Relaxed point defects in ZrInPtLi (F-43m)

Each is one defect in a periodic cell, named by the atoms that it adds and removes. Nearby atoms may have rearranged, and its site needn't be the most stable one. Unless it was free, the lattice is the bulk crystal's, which may come from another functional.

Li in place of one Pt atom (In13Li14Pt12Zr13, charge -2, atomic moments summing to 0.7 μB), relaxed in r2SCAN:
52
Lattice="9.7624 0 -3.2541 3.2541 -9.7624 0 0 3.2541 -9.7624" pbc="T T T"
Pt 8.136 -4.889 -11.4
Li 11.335 -4.886 -11.387
Li 8.139 -1.624 -11.399
Pt 8.107 1.602 -11.375
Zr 9.747 -6.523 -9.757
In 9.754 -3.254 -9.752
Zr 3.236 0 -9.766
In 6.502 -0.012 -9.757
Zr 3.261 -6.492 -9.737
In 6.442 -6.453 -9.698
In 3.306 -3.323 -9.708
Zr 6.475 -3.271 -9.744
Zr 9.746 -0.001 -9.749
Li 8.156 1.647 -8.158
Li 4.86 -4.881 -8.131
Li 8.166 -4.898 -8.14
Pt 11.369 -4.899 -8.104
Pt 1.594 -1.614 -8.145
Li 4.856 -1.586 -8.144
Pt 8.146 -1.605 -8.106
Li 1.619 1.573 -8.128
Pt 4.878 1.612 -8.144
In 3.303 -6.451 -6.562
In 6.431 -3.32 -6.565
Zr 6.457 -6.488 -6.506
In 9.739 -6.523 -6.506
Zr 3.255 -3.275 -6.512
Zr 9.742 -3.263 -6.496
In 3.246 -0.012 -6.507
Zr 6.499 -0.006 -6.51
In 9.753 -0.006 -6.487
Pt 4.859 -8.16 -4.866
Li 8.131 -8.146 -4.885
Pt 11.361 -8.124 -4.883
Pt 8.129 -4.877 -4.862
Li 11.419 -4.917 -4.873
Li 8.097 -1.656 -4.907
Li 1.621 -1.62 -4.868
Pt 4.869 -1.619 -4.859
Li 4.863 -4.874 -4.829
In 6.501 -6.514 -3.252
Zr 9.76 -6.508 -3.254
In 3.238 -3.257 -3.256
In 9.756 -3.255 -3.262
In 6.504 -0.01 -3.254
Zr 3.242 -6.518 -3.248
Zr 6.491 -3.249 -3.245
Zr 3.246 0 -3.236
Li 4.885 -8.146 -1.667
Pt 4.862 -4.867 -1.636
Pt 1.632 -1.633 -1.635
Li 4.85 -1.61 -1.603

Li in place of one In atom (In12Li14Pt13Zr13, charge +2, atomic moments summing to 1.1 μB), relaxed in r2SCAN:
52
Lattice="9.7624 0 -3.2541 3.2541 -9.7624 0 0 3.2541 -9.7624" pbc="T T T"
Pt 8.129 -4.885 -11.413
Li 11.377 -4.905 -11.41
Li 8.129 -1.623 -11.403
Pt 8.132 1.626 -11.369
Zr 3.271 -6.495 -9.756
In 6.514 -6.504 -9.756
Zr 9.753 -6.505 -9.756
In 3.256 -3.251 -9.757
Zr 6.504 -3.253 -9.774
In 9.752 -3.275 -9.768
Zr 3.257 -0.004 -9.761
Zr 9.731 -0.014 -9.753
In 6.501 -0.003 -9.733
Pt 11.397 -4.878 -8.135
Pt 4.916 -4.85 -8.102
Li 8.112 -4.827 -8.111
Li 4.898 -1.672 -8.119
Pt 8.129 -1.675 -8.09
Pt 1.589 -1.634 -8.148
Li 1.637 1.593 -8.121
Pt 4.873 1.622 -8.115
Li 8.138 1.653 -8.132
In 3.27 -6.509 -6.505
Zr 6.493 -6.538 -6.521
In 9.751 -6.493 -6.528
Zr 3.233 -3.255 -6.517
Li 6.503 -3.237 -6.528
Zr 9.816 -3.249 -6.514
In 3.257 -0.035 -6.528
Zr 6.514 0.01 -6.508
In 9.758 -0.002 -6.494
Pt 4.888 -8.165 -4.89
Li 8.138 -8.143 -4.928
Pt 11.387 -8.109 -4.88
Li 11.426 -4.9 -4.879
Li 4.894 -4.838 -4.921
Pt 8.118 -4.85 -4.895
Pt 4.924 -1.667 -4.909
Li 8.129 -1.675 -4.914
Li 1.63 -1.616 -4.89
Zr 3.261 -6.506 -3.262
In 6.485 -6.502 -3.276
Zr 9.726 -6.49 -3.277
In 3.279 -3.268 -3.261
In 9.761 -3.222 -3.265
Zr 3.276 -0.018 -3.276
In 6.529 -0.01 -3.265
Zr 6.492 -3.239 -3.212
Li 4.9 -8.128 -1.664
Pt 4.891 -4.882 -1.609
Pt 1.645 -1.618 -1.631
Li 4.872 -1.62 -1.608

Li in place of one In atom (In12Li14Pt13Zr13, charge +1, atomic moments summing to 0.6 μB), relaxed in r2SCAN:
52
Lattice="9.7624 0 -3.2541 3.2541 -9.7624 0 0 3.2541 -9.7624" pbc="T T T"
Pt 8.131 -4.89 -11.409
Li 11.372 -4.91 -11.413
Li 8.137 -1.626 -11.405
Pt 8.132 1.631 -11.373
Zr 3.272 -6.502 -9.756
In 6.52 -6.504 -9.752
Zr 9.75 -6.502 -9.756
In 9.75 -3.269 -9.767
In 3.253 -3.248 -9.758
Zr 6.516 -3.247 -9.774
Zr 3.26 -0.001 -9.757
Zr 9.737 -0.011 -9.754
In 6.508 -0.003 -9.744
Pt 11.392 -4.881 -8.134
Pt 4.899 -4.849 -8.111
Li 8.116 -4.816 -8.1
Li 4.9 -1.679 -8.115
Pt 8.118 -1.67 -8.096
Pt 1.599 -1.626 -8.144
Li 1.647 1.601 -8.113
Pt 4.879 1.623 -8.119
Li 8.133 1.649 -8.132
In 3.27 -6.507 -6.503
Zr 6.51 -6.511 -6.511
In 9.755 -6.497 -6.519
Zr 3.212 -3.253 -6.52
Zr 9.78 -3.258 -6.504
Li 6.512 -3.237 -6.519
In 3.258 -0.024 -6.525
Zr 6.518 0 -6.515
In 9.755 -0.002 -6.497
Pt 4.888 -8.159 -4.887
Li 8.146 -8.139 -4.937
Pt 11.393 -8.118 -4.878
Pt 8.116 -4.854 -4.896
Li 11.416 -4.9 -4.876
Li 4.895 -4.829 -4.932
Pt 4.902 -1.669 -4.909
Li 8.123 -1.685 -4.922
Li 1.62 -1.614 -4.884
Zr 3.261 -6.505 -3.262
In 6.5 -6.503 -3.272
Zr 9.74 -6.499 -3.268
In 3.269 -3.271 -3.26
In 9.761 -3.236 -3.263
Zr 3.275 -0.011 -3.27
In 6.528 -0.014 -3.273
Zr 6.508 -3.26 -3.234
Li 4.898 -8.121 -1.656
Pt 4.886 -4.886 -1.614
Pt 1.645 -1.614 -1.627
Li 4.88 -1.624 -1.619

Li in place of one In atom (In12Li14Pt13Zr13, charge -1, atomic moments summing to 0.6 μB), relaxed in r2SCAN:
52
Lattice="9.7624 0 -3.2541 3.2541 -9.7624 0 0 3.2541 -9.7624" pbc="T T T"
Pt 8.135 -4.885 -11.405
Li 11.389 -4.895 -11.395
Li 8.126 -1.635 -11.387
Pt 8.131 1.635 -11.374
In 6.504 -6.499 -9.755
Zr 9.746 -6.495 -9.752
In 3.259 -3.261 -9.754
In 9.757 -3.261 -9.76
Zr 3.267 -0.015 -9.752
Zr 9.752 0.002 -9.764
Zr 6.505 -3.26 -9.745
In 6.513 -0.011 -9.746
Pt 11.39 -4.885 -8.136
Pt 4.904 -4.848 -8.113
Li 8.072 -4.798 -8.068
Li 4.966 -1.722 -8.063
Pt 8.125 -1.666 -8.099
Pt 1.599 -1.624 -8.146
Li 1.639 1.623 -8.143
Pt 4.874 1.626 -8.13
Li 8.135 1.633 -8.133
In 3.269 -6.499 -6.514
Zr 6.496 -6.478 -6.523
In 9.756 -6.504 -6.517
Zr 3.268 -3.26 -6.518
Li 6.512 -3.253 -6.518
Zr 9.772 -3.25 -6.507
In 3.263 -0.022 -6.516
Zr 6.507 -0.034 -6.505
In 9.762 -0.012 -6.505
Li 4.963 -4.789 -4.967
Li 8.066 -1.712 -4.965
Pt 4.882 -8.148 -4.886
Li 8.133 -8.136 -4.922
Pt 11.394 -8.12 -4.889
Pt 8.117 -4.852 -4.895
Li 11.41 -4.882 -4.893
Pt 4.91 -1.664 -4.9
Li 1.64 -1.644 -4.897
Zr 3.268 -6.495 -3.271
In 6.502 -6.5 -3.268
Zr 9.749 -6.503 -3.268
In 3.268 -3.259 -3.263
In 9.751 -3.242 -3.263
Zr 3.253 -0.001 -3.262
In 6.513 -0.01 -3.273
Zr 9.75 -0.007 -3.267
Zr 6.499 -3.244 -3.243
Li 4.886 -8.124 -1.637
Pt 4.881 -4.884 -1.617
Pt 1.641 -1.626 -1.617
Li 4.884 -1.627 -1.623

Zr in place of one Li atom (In13Li12Pt13Zr14, charge +1, atomic moments summing to 1.4 μB), loosely relaxed in r2SCAN:
52
Lattice="9.7624 0 -3.2541 3.2541 -9.7624 0 0 3.2541 -9.7624" pbc="T T T"
Pt 8.119 -4.856 -11.382
Li 11.401 -4.867 -11.359
Li 8.156 -1.654 -11.382
Pt 8.143 1.631 -11.41
In 6.508 -6.503 -9.787
Zr 9.756 -6.513 -9.768
In 3.25 -3.252 -9.759
In 9.764 -3.262 -9.761
Zr 6.51 -3.235 -9.773
Zr 3.253 0.003 -9.766
In 6.515 0 -9.768
Zr 9.759 0.001 -9.768
Zr 3.303 -6.45 -9.73
Li 8.127 -4.91 -8.176
Pt 11.417 -4.91 -8.167
Li 4.866 -1.616 -8.162
Pt 4.846 1.657 -8.173
Li 8.147 1.665 -8.176
Pt 4.874 -4.889 -8.145
Pt 1.641 -1.645 -8.113
Pt 8.143 -1.631 -8.138
Li 1.662 1.626 -8.129
In 6.465 -3.302 -6.561
Zr 9.795 -3.309 -6.554
Zr 6.475 0.049 -6.555
In 9.811 0.05 -6.573
In 3.265 -6.526 -6.521
Zr 6.521 -6.513 -6.508
In 9.763 -6.515 -6.519
Zr 3.252 -3.245 -6.496
In 3.269 -0.007 -6.507
Pt 4.9 -8.123 -4.899
Li 8.126 -8.113 -4.881
Pt 11.399 -8.136 -4.872
Li 4.857 -4.912 -4.897
Pt 8.146 -4.879 -4.876
Li 11.418 -4.906 -4.888
Li 1.638 -1.633 -4.905
Pt 4.889 -1.63 -4.864
Zr 8.127 -1.621 -4.885
Zr 3.249 -6.508 -3.254
In 6.508 -6.508 -3.262
Zr 9.768 -6.505 -3.255
In 3.243 -3.258 -3.26
Zr 3.251 -0.007 -3.261
Zr 6.465 -3.316 -3.215
In 9.83 -3.311 -3.205
In 6.453 0.059 -3.197
Li 4.912 -8.109 -1.655
Pt 4.85 -4.9 -1.61
Pt 1.616 -1.613 -1.63
Li 4.874 -1.65 -1.626

Zr in place of one Li atom (In13Li12Pt13Zr14, charge -1), loosely relaxed in r2SCAN:
52
Lattice="9.7624 0 -3.2541 3.2541 -9.7624 0 0 3.2541 -9.7624" pbc="T T T"
Pt 8.104 -4.859 -11.383
Li 11.39 -4.86 -11.355
Li 8.147 -1.656 -11.363
Pt 8.124 1.624 -11.373
In 6.47 -6.496 -9.794
Zr 9.723 -6.508 -9.779
Zr 3.258 -6.435 -9.762
In 3.245 -3.266 -9.755
Zr 6.486 -3.238 -9.762
Zr 3.227 0.001 -9.764
In 6.494 -0.006 -9.761
Zr 9.748 -0.001 -9.76
In 9.755 -3.272 -9.749
Li 8.088 -4.913 -8.179
Pt 11.417 -4.916 -8.175
Pt 4.813 1.66 -8.188
Li 8.13 1.677 -8.198
Pt 4.887 -4.851 -8.112
Pt 1.632 -1.637 -8.108
Li 4.864 -1.618 -8.145
Pt 8.132 -1.635 -8.143
Li 1.644 1.632 -8.132
In 3.253 -6.518 -6.533
Zr 6.489 -6.502 -6.512
In 9.743 -6.507 -6.541
In 6.477 -3.288 -6.522
Zr 9.749 -3.328 -6.53
Zr 3.247 -3.247 -6.501
In 3.255 0.007 -6.502
In 9.765 0.044 -6.542
Zr 6.489 0.078 -6.517
Pt 4.878 -8.133 -4.891
Li 8.122 -8.086 -4.871
Pt 11.356 -8.073 -4.886
Li 4.839 -4.906 -4.894
Pt 8.137 -4.938 -4.882
Li 11.398 -4.923 -4.885
Li 1.625 -1.641 -4.89
Pt 4.852 -1.625 -4.86
Zr 8.125 -1.632 -4.864
Zr 3.234 -6.509 -3.257
In 6.493 -6.499 -3.254
In 3.228 -3.272 -3.257
Zr 3.236 -0.008 -3.256
Zr 9.76 -6.503 -3.233
Zr 6.49 -3.323 -3.245
In 9.791 -3.302 -3.223
In 6.462 0.053 -3.217
Li 4.895 -8.105 -1.664
Pt 4.819 -4.893 -1.602
Li 4.852 -1.656 -1.635
Pt 1.617 -1.626 -1.64

Zr in place of one Li atom (In13Li12Pt13Zr14, charge -3), loosely relaxed in r2SCAN:
52
Lattice="9.7624 0 -3.2541 3.2541 -9.7624 0 0 3.2541 -9.7624" pbc="T T T"
Pt 8.102 -4.855 -11.395
Li 11.389 -4.872 -11.358
Li 8.112 -1.656 -11.343
Pt 8.097 1.605 -11.334
In 6.466 -6.485 -9.796
Zr 9.72 -6.493 -9.783
In 3.227 -3.294 -9.752
Zr 6.478 -3.259 -9.764
In 9.763 -3.275 -9.758
Zr 9.746 0 -9.764
Zr 3.274 -6.485 -9.736
Zr 3.239 -0.018 -9.744
In 6.457 -0.012 -9.747
Li 8.091 -4.899 -8.175
Pt 11.43 -4.918 -8.175
Li 4.867 -1.676 -8.161
Pt 8.132 -1.645 -8.188
Pt 4.822 1.721 -8.188
Li 8.107 1.656 -8.212
Pt 4.916 -4.844 -8.09
Pt 1.634 -1.637 -8.103
Li 1.682 1.619 -8.116
Zr 9.763 -3.275 -6.551
In 3.257 -6.531 -6.536
Zr 6.494 -6.484 -6.505
In 9.747 -6.487 -6.549
Zr 3.258 -3.26 -6.507
In 6.491 -3.267 -6.506
In 3.292 0.007 -6.52
Zr 6.468 0.036 -6.531
In 9.766 0.027 -6.547
Pt 4.887 -8.13 -4.895
Li 8.133 -8.065 -4.875
Pt 11.341 -8.076 -4.909
Li 4.841 -4.9 -4.88
Pt 8.146 -4.916 -4.88
Li 11.395 -4.914 -4.886
Li 1.66 -1.631 -4.921
Zr 8.126 -1.625 -4.879
Pt 4.816 -1.633 -4.845
Zr 3.226 -6.52 -3.26
In 6.489 -6.483 -3.257
Zr 3.233 0.011 -3.272
Zr 9.761 -6.492 -3.232
In 3.232 -3.282 -3.246
Zr 6.482 -3.278 -3.212
In 9.778 -3.275 -3.214
In 6.464 0.035 -3.229
Li 4.887 -8.109 -1.669
Pt 4.807 -4.929 -1.584
Pt 1.649 -1.625 -1.64
Li 4.814 -1.639 -1.628

Zr in place of one Li atom (In13Li12Pt13Zr14, charge +2, atomic moments summing to 0.7 μB), loosely relaxed in r2SCAN:
52
Lattice="9.7624 0 -3.2541 3.2541 -9.7624 0 0 3.2541 -9.7624" pbc="T T T"
Pt 8.102 -4.855 -11.375
Li 11.379 -4.862 -11.362
Li 8.14 -1.653 -11.38
Pt 8.12 1.632 -11.415
In 6.501 -6.509 -9.776
Zr 9.744 -6.512 -9.769
In 3.23 -3.253 -9.764
In 9.743 -3.253 -9.754
Zr 6.495 -3.236 -9.766
Zr 3.242 0.012 -9.775
In 6.502 0.002 -9.771
Zr 9.735 0.006 -9.76
Zr 3.284 -6.452 -9.725
Li 8.123 -4.909 -8.174
Pt 11.399 -4.906 -8.165
Li 4.845 -1.613 -8.163
Li 8.126 1.663 -8.162
Pt 4.855 -4.893 -8.145
Pt 1.623 -1.641 -8.115
Pt 8.114 -1.61 -8.119
Li 1.648 1.621 -8.117
Pt 4.853 1.631 -8.145
In 6.447 -3.302 -6.564
Zr 9.78 -3.301 -6.553
Zr 6.453 0.065 -6.559
In 9.797 0.052 -6.561
In 3.245 -6.527 -6.515
Zr 6.504 -6.513 -6.505
In 9.746 -6.501 -6.513
Zr 3.232 -3.242 -6.498
In 3.241 -0.008 -6.504
Pt 4.886 -8.121 -4.893
Li 8.106 -8.12 -4.888
Pt 11.366 -8.145 -4.882
Li 4.838 -4.915 -4.895
Pt 8.117 -4.869 -4.873
Li 11.405 -4.901 -4.893
Li 1.619 -1.624 -4.902
Pt 4.893 -1.619 -4.878
Zr 8.13 -1.644 -4.872
Zr 3.235 -6.509 -3.251
In 6.491 -6.51 -3.255
Zr 9.74 -6.511 -3.26
In 3.233 -3.253 -3.264
Zr 3.242 -0.007 -3.253
Zr 6.447 -3.319 -3.21
In 9.818 -3.314 -3.203
In 6.438 0.062 -3.196
Li 4.896 -8.111 -1.638
Pt 4.845 -4.887 -1.611
Pt 1.599 -1.61 -1.629
Li 4.863 -1.641 -1.628

Zr in place of one Pt atom (In13Li13Pt12Zr14, charge +2, atomic moments summing to 1.3 μB), loosely relaxed in r2SCAN:
52
Lattice="9.7624 0 -3.2541 3.2541 -9.7624 0 0 3.2541 -9.7624" pbc="T T T"
Pt 8.191 -4.88 -11.437
Li 11.379 -4.88 -11.399
Li 8.19 -1.569 -11.443
Pt 8.108 1.579 -11.383
Zr 6.606 -3.161 -9.875
In 6.54 -6.525 -9.804
Zr 9.767 -6.529 -9.764
In 9.766 -3.26 -9.774
In 3.23 -3.23 -9.785
Zr 3.256 0.002 -9.794
In 6.497 -0.013 -9.767
Zr 9.763 -0.009 -9.759
Li 8.156 -4.895 -8.155
Li 4.883 -1.623 -8.156
Li 8.125 1.598 -8.157
Zr 4.899 -4.883 -8.131
Pt 11.339 -4.871 -8.101
Pt 1.596 -1.572 -8.147
Pt 8.168 -1.593 -8.149
Li 1.649 1.613 -8.149
Pt 4.909 1.58 -8.125
In 3.237 -6.536 -6.485
In 9.755 -6.509 -6.516
Zr 9.767 -3.251 -6.517
In 6.535 -3.217 -6.49
In 3.253 -0.004 -6.507
Zr 6.507 0.01 -6.513
In 9.75 0.014 -6.495
Zr 6.6 -6.606 -6.407
Zr 3.149 -3.156 -6.42
Pt 11.348 -8.139 -4.909
Li 4.877 -4.886 -4.873
Li 11.381 -4.87 -4.906
Li 8.125 -1.66 -4.926
Pt 4.891 -8.18 -4.824
Li 8.209 -8.207 -4.822
Pt 8.162 -4.878 -4.85
Li 1.568 -1.565 -4.836
Pt 4.877 -1.599 -4.848
Zr 3.228 -6.51 -3.263
In 6.51 -6.513 -3.257
Zr 9.75 -6.49 -3.269
In 3.253 -3.258 -3.263
In 9.779 -3.234 -3.266
Zr 9.68 -0.077 -3.328
Zr 3.267 -0.017 -3.264
Zr 6.51 -3.253 -3.244
In 6.542 -0.025 -3.249
Li 4.888 -8.133 -1.669
Pt 4.878 -4.854 -1.671
Pt 1.615 -1.658 -1.669
Li 4.916 -1.642 -1.661

Zr in place of one Pt atom (In13Li13Pt12Zr14, charge +4), relaxed in r2SCAN:
52
Lattice="9.7624 0 -3.2541 3.2541 -9.7624 0 0 3.2541 -9.7624" pbc="T T T"
Pt 8.186 -4.886 -11.424
Li 11.35 -4.884 -11.407
Li 8.182 -1.577 -11.426
Pt 8.111 1.593 -11.398
In 6.518 -6.518 -9.796
Zr 9.76 -6.53 -9.759
In 9.772 -3.259 -9.772
In 3.228 -3.224 -9.786
Zr 6.578 -3.191 -9.84
Zr 3.254 0.01 -9.801
In 6.509 -0.001 -9.769
Zr 9.758 -0.006 -9.759
Li 4.879 -1.57 -8.158
Pt 8.174 -1.597 -8.162
Zr 4.868 -4.873 -8.132
Li 8.177 -4.89 -8.139
Pt 11.356 -4.864 -8.106
Pt 1.607 -1.573 -8.136
Li 1.643 1.587 -8.132
Pt 4.907 1.582 -8.124
Li 8.124 1.602 -8.142
In 3.239 -6.528 -6.492
In 9.762 -6.51 -6.519
Zr 3.201 -3.195 -6.455
In 6.515 -3.225 -6.506
Zr 9.768 -3.25 -6.518
In 3.252 0.001 -6.498
Zr 6.518 0.007 -6.508
In 9.75 0.013 -6.5
Zr 6.584 -6.581 -6.423
Pt 11.355 -8.137 -4.906
Li 4.884 -4.89 -4.855
Pt 8.158 -4.886 -4.853
Li 11.37 -4.864 -4.903
Li 8.127 -1.676 -4.935
Li 1.578 -1.575 -4.855
Pt 4.895 -8.173 -4.831
Li 8.202 -8.207 -4.833
Pt 4.871 -1.6 -4.847
Zr 3.229 -6.507 -3.256
In 6.518 -6.517 -3.253
Zr 9.752 -6.49 -3.27
In 3.261 -3.26 -3.264
In 9.771 -3.248 -3.262
Zr 9.694 -0.076 -3.322
Zr 3.262 -0.019 -3.259
In 6.54 -0.022 -3.257
Zr 6.521 -3.251 -3.246
Li 4.88 -8.125 -1.689
Pt 4.896 -4.858 -1.66
Pt 1.612 -1.663 -1.667
Li 4.916 -1.641 -1.664

Zr in place of one Pt atom (In13Li13Pt12Zr14, charge -2, atomic moments summing to 1.4 μB), loosely relaxed in r2SCAN:
52
Lattice="9.7624 0 -3.2541 3.2541 -9.7624 0 0 3.2541 -9.7624" pbc="T T T"
Pt 8.17 -4.872 -11.427
Li 11.381 -4.882 -11.365
Li 8.146 -1.618 -11.414
Pt 8.068 1.581 -11.388
In 6.536 -6.542 -9.802
Zr 9.738 -6.53 -9.764
In 3.21 -3.224 -9.792
Zr 6.529 -3.214 -9.809
In 9.756 -3.247 -9.765
Zr 3.241 0 -9.786
In 6.502 -0.027 -9.773
Zr 9.743 0.013 -9.757
Li 8.117 -4.87 -8.151
Li 4.868 -1.618 -8.16
Li 1.621 1.625 -8.153
Zr 4.869 -4.882 -8.142
Pt 11.327 -4.882 -8.1
Pt 1.568 -1.577 -8.148
Pt 8.167 -1.584 -8.125
Pt 4.911 1.572 -8.148
Li 8.103 1.594 -8.125
Zr 6.538 -6.557 -6.457
In 3.202 -6.547 -6.474
In 9.724 -6.513 -6.524
Zr 3.204 -3.204 -6.475
In 6.511 -3.223 -6.493
Zr 9.739 -3.248 -6.512
In 3.24 0.002 -6.516
Zr 6.495 -0.015 -6.501
In 9.752 0.001 -6.484
Li 8.15 -8.169 -4.866
Pt 11.332 -8.12 -4.926
Li 4.865 -4.894 -4.904
Li 11.377 -4.862 -4.914
Li 1.602 -1.594 -4.87
Li 8.129 -1.638 -4.887
Pt 4.862 -8.183 -4.828
Pt 8.153 -4.871 -4.85
Pt 4.868 -1.579 -4.839
Zr 3.221 -6.508 -3.262
In 6.498 -6.513 -3.262
Zr 9.756 -6.491 -3.271
In 3.244 -3.262 -3.289
Zr 6.498 -3.25 -3.264
In 9.752 -3.231 -3.261
In 6.521 0 -3.25
Zr 9.701 -0.024 -3.305
Zr 3.248 -0.002 -3.246
Pt 4.864 -4.847 -1.68
Pt 1.625 -1.671 -1.677
Li 4.886 -1.65 -1.663
Li 4.883 -8.12 -1.634

Zr in place of one Pt atom (In13Li13Pt12Zr14, charge -1, atomic moments summing to 2 μB), loosely relaxed in r2SCAN:
52
Lattice="9.7624 0 -3.2541 3.2541 -9.7624 0 0 3.2541 -9.7624" pbc="T T T"
Pt 8.174 -4.873 -11.428
Li 11.383 -4.881 -11.383
Li 8.153 -1.612 -11.425
Pt 8.083 1.585 -11.387
In 6.524 -6.535 -9.806
Zr 9.743 -6.528 -9.766
In 9.753 -3.253 -9.769
In 3.213 -3.227 -9.801
Zr 6.54 -3.201 -9.829
Zr 3.238 0 -9.793
In 6.497 -0.024 -9.773
Zr 9.745 0.004 -9.758
Li 8.116 -4.874 -8.154
Li 4.859 -1.625 -8.159
Zr 4.866 -4.882 -8.127
Pt 11.326 -4.88 -8.103
Pt 1.578 -1.577 -8.143
Pt 8.164 -1.589 -8.136
Li 1.618 1.626 -8.143
Pt 4.905 1.576 -8.147
Li 8.103 1.595 -8.132
In 3.209 -6.549 -6.476
In 9.726 -6.512 -6.522
In 6.515 -3.217 -6.489
Zr 9.742 -3.248 -6.514
In 3.241 0 -6.513
Zr 6.494 -0.005 -6.506
In 9.746 0.008 -6.49
Zr 6.552 -6.579 -6.44
Zr 3.177 -3.185 -6.449
Pt 11.331 -8.124 -4.922
Li 4.871 -4.888 -4.888
Li 11.37 -4.863 -4.915
Li 8.119 -1.641 -4.898
Pt 4.869 -8.182 -4.831
Li 8.162 -8.177 -4.846
Pt 8.151 -4.873 -4.85
Li 1.585 -1.582 -4.848
Pt 4.867 -1.582 -4.843
Zr 3.217 -6.508 -3.265
In 6.498 -6.513 -3.261
Zr 9.75 -6.49 -3.272
In 3.244 -3.26 -3.281
Zr 6.502 -3.247 -3.259
In 9.755 -3.233 -3.265
Zr 9.702 -0.044 -3.321
Zr 3.252 -0.007 -3.248
In 6.525 -0.005 -3.249
Pt 4.865 -4.848 -1.678
Pt 1.618 -1.666 -1.676
Li 4.894 -1.649 -1.66
Li 4.881 -8.124 -1.644

Zr in place of one Pt atom (In13Li13Pt12Zr14, charge -3, atomic moments summing to 0.7 μB), loosely relaxed in r2SCAN:
52
Lattice="9.7624 0 -3.2541 3.2541 -9.7624 0 0 3.2541 -9.7624" pbc="T T T"
Pt 8.176 -4.882 -11.434
Li 11.387 -4.879 -11.374
Li 8.142 -1.637 -11.409
Pt 8.074 1.585 -11.381
In 6.537 -6.558 -9.803
Zr 9.738 -6.53 -9.763
In 3.192 -3.218 -9.807
Zr 6.519 -3.227 -9.793
In 9.753 -3.249 -9.761
Zr 3.235 -0.01 -9.788
In 6.502 -0.034 -9.773
Zr 9.741 0.007 -9.754
Zr 4.913 -4.834 -8.176
Li 4.858 -1.628 -8.154
Li 1.619 1.641 -8.154
Pt 4.905 1.57 -8.153
Li 8.116 -4.874 -8.148
Pt 11.324 -4.889 -8.093
Pt 1.568 -1.579 -8.143
Pt 8.168 -1.581 -8.111
Li 8.107 1.602 -8.122
In 3.211 -6.536 -6.479
Zr 6.502 -6.532 -6.491
In 9.711 -6.517 -6.524
Zr 3.219 -3.229 -6.493
In 6.519 -3.228 -6.473
Zr 9.731 -3.247 -6.506
In 3.237 -0.001 -6.518
Zr 6.492 -0.019 -6.502
In 9.755 0.003 -6.48
Li 8.13 -8.158 -4.874
Pt 11.322 -8.119 -4.931
Li 4.875 -4.886 -4.9
Li 11.364 -4.872 -4.927
Li 1.611 -1.605 -4.871
Li 8.133 -1.616 -4.879
Pt 4.862 -8.184 -4.84
Pt 8.158 -4.871 -4.843
Pt 4.865 -1.581 -4.84
Zr 3.219 -6.511 -3.262
In 6.501 -6.512 -3.264
Zr 9.763 -6.497 -3.266
In 3.24 -3.266 -3.293
Zr 6.502 -3.25 -3.265
In 9.753 -3.234 -3.257
In 6.52 -0.001 -3.25
Zr 9.732 -0.002 -3.275
Zr 3.25 -0.004 -3.233
Pt 4.857 -4.839 -1.685
Pt 1.631 -1.674 -1.674
Li 4.885 -1.661 -1.651
Li 4.888 -8.119 -1.641

Zr in place of one In atom (In12Li13Pt13Zr14, charge -1, atomic moments summing to 1.4 μB), relaxed in r2SCAN:
52
Lattice="9.7624 0 -3.2541 3.2541 -9.7624 0 0 3.2541 -9.7624" pbc="T T T"
Pt 8.144 -4.895 -11.388
Li 11.398 -4.91 -11.401
Li 8.167 -1.632 -11.384
Pt 8.151 1.643 -11.401
In 6.507 -6.502 -9.763
Zr 9.769 -6.521 -9.772
In 3.257 -3.265 -9.757
In 9.783 -3.26 -9.772
Zr 6.52 -3.241 -9.755
Zr 3.244 0.011 -9.778
In 6.516 0.003 -9.787
Zr 9.788 0.026 -9.793
Li 8.187 -4.932 -8.182
Pt 1.631 -1.617 -8.151
Li 4.831 -1.586 -8.195
Pt 8.174 -1.595 -8.184
Li 1.633 1.627 -8.169
Pt 4.88 1.625 -8.159
Li 8.15 1.617 -8.158
Pt 4.895 -4.866 -8.109
Pt 11.382 -4.91 -8.135
In 3.265 -6.51 -6.512
Zr 6.508 -6.518 -6.51
In 9.764 -6.533 -6.503
Zr 3.243 -3.251 -6.501
Zr 9.748 -3.254 -6.515
Zr 6.529 -3.227 -6.516
In 3.259 0.006 -6.506
Zr 6.51 -0.012 -6.521
In 9.762 0.002 -6.515
Pt 4.875 -8.132 -4.862
Li 8.137 -8.142 -4.871
Pt 11.395 -8.142 -4.861
Pt 8.112 -4.897 -4.886
Li 11.387 -4.905 -4.879
Li 1.616 -1.604 -4.886
Pt 4.867 -1.645 -4.868
Li 4.85 -4.921 -4.84
Li 8.184 -1.583 -4.829
In 3.227 -3.256 -3.253
Zr 6.503 -3.262 -3.251
In 9.761 -3.27 -3.269
In 6.498 -0.01 -3.261
Zr 3.241 -6.518 -3.246
In 6.514 -6.514 -3.235
Zr 9.774 -6.527 -3.237
Zr 3.234 0.018 -3.238
Li 4.879 -8.131 -1.624
Pt 4.852 -4.884 -1.625
Pt 1.62 -1.606 -1.612
Li 4.866 -1.618 -1.646
Zr 3.253 -9.76 -0.004
